Relaxed point defects in GaScO3 (C2/m)

Each is one defect in a periodic cell, named by the atoms that it adds and removes. Nearby atoms may have rearranged, and its site needn't be the most stable one. Unless it was free, the lattice is the bulk crystal's, which may come from another functional.

One O vacancy (Ga20O59Sc20), relaxed in r2SCAN:
99
Lattice="5.1104 -7.9156 5.8278 5.1104 7.9156 5.8278 7.6413 0 23.2711" pbc="T T T"
O 1.463 0.001 3.302
Sc 3.499 0.001 4.016
O 3.214 -1.584 5.274
O 3.214 1.586 5.274
Ga 3.684 -1.585 7.043
Ga 3.684 1.587 7.043
O 4.631 -3.166 7.308
O 4.629 0.001 7.303
O 4.631 3.167 7.308
Sc 6.696 -3.165 7.635
Sc 6.696 0.001 7.642
Sc 6.696 3.166 7.635
O 6.585 -4.746 9.131
O 6.577 -1.581 9.138
O 6.577 1.582 9.138
O 6.585 4.748 9.131
Sc 8.629 -1.588 9.847
Sc 8.629 1.589 9.847
O 4.279 0.001 10.162
Ga 5.226 -1.579 10.414
Ga 5.226 1.581 10.414
O 8.325 -3.17 11.101
O 8.328 0.001 11.108
O 8.325 3.171 11.101
O 5.672 -1.55 12.196
O 5.672 1.551 12.196
Ga 8.79 -3.167 12.876
Ga 8.855 0.001 12.863
Ga 8.79 3.168 12.876
O 9.758 -1.594 13.136
O 9.758 1.595 13.136
Sc 5.568 0.001 13.482
O 7.444 -6.326 14.145
O 7.444 6.327 14.145
O 7.447 -3.156 14.162
O 7.497 0.001 14.156
O 7.447 3.158 14.162
Sc 7.332 -4.768 15.666
Sc 7.357 -1.605 15.687
Sc 7.357 1.606 15.687
Sc 7.332 4.769 15.666
O 9.403 -4.751 15.979
O 9.411 -1.588 15.987
O 9.411 1.59 15.987
O 9.403 4.752 15.979
Ga 10.356 -3.174 16.242
Ga 10.349 0.001 16.242
Ga 10.356 3.175 16.242
O 7.038 -3.181 16.919
O 7.053 0.001 16.913
O 7.038 3.183 16.919
O 10.799 -3.186 18.02
O 10.803 0.001 18.016
O 10.799 3.187 18.02
Ga 7.517 -3.238 18.691
Ga 7.515 0.001 18.689
Ga 7.517 3.239 18.691
O 8.433 -4.849 18.942
O 8.436 -1.612 18.938
O 8.436 1.613 18.938
O 8.433 4.85 18.942
Sc 10.482 -4.76 19.282
Sc 10.5 -1.59 19.264
Sc 10.5 1.592 19.264
Sc 10.482 4.761 19.282
O 10.411 -6.356 20.772
O 10.39 -3.171 20.767
O 10.383 0.001 20.754
O 10.39 3.173 20.767
O 10.411 6.358 20.772
Sc 12.43 0.001 21.46
O 8.112 -1.582 21.796
O 8.112 1.584 21.796
Ga 9.056 -3.164 22.059
Ga 9.056 0.001 22.052
Ga 9.056 3.165 22.059
O 12.157 -1.563 22.735
O 12.157 1.565 22.735
O 9.534 -3.174 23.824
O 9.529 0.001 23.82
O 9.534 3.176 23.824
Ga 12.682 -1.351 24.519
Ga 12.682 1.352 24.519
Sc 9.256 -1.587 25.076
Sc 9.256 1.588 25.076
O 11.278 -4.743 25.795
O 11.281 -1.569 25.796
O 11.281 1.57 25.796
O 11.278 4.744 25.795
Sc 11.171 -3.157 27.275
Sc 11.171 3.158 27.275
O 13.236 0.001 27.54
O 13.232 -3.164 27.62
O 13.232 3.165 27.62
Ga 14.167 -1.579 27.878
Ga 14.167 1.581 27.878
O 14.63 -1.574 29.648
O 14.63 1.575 29.648
O 16.388 0.001 31.624
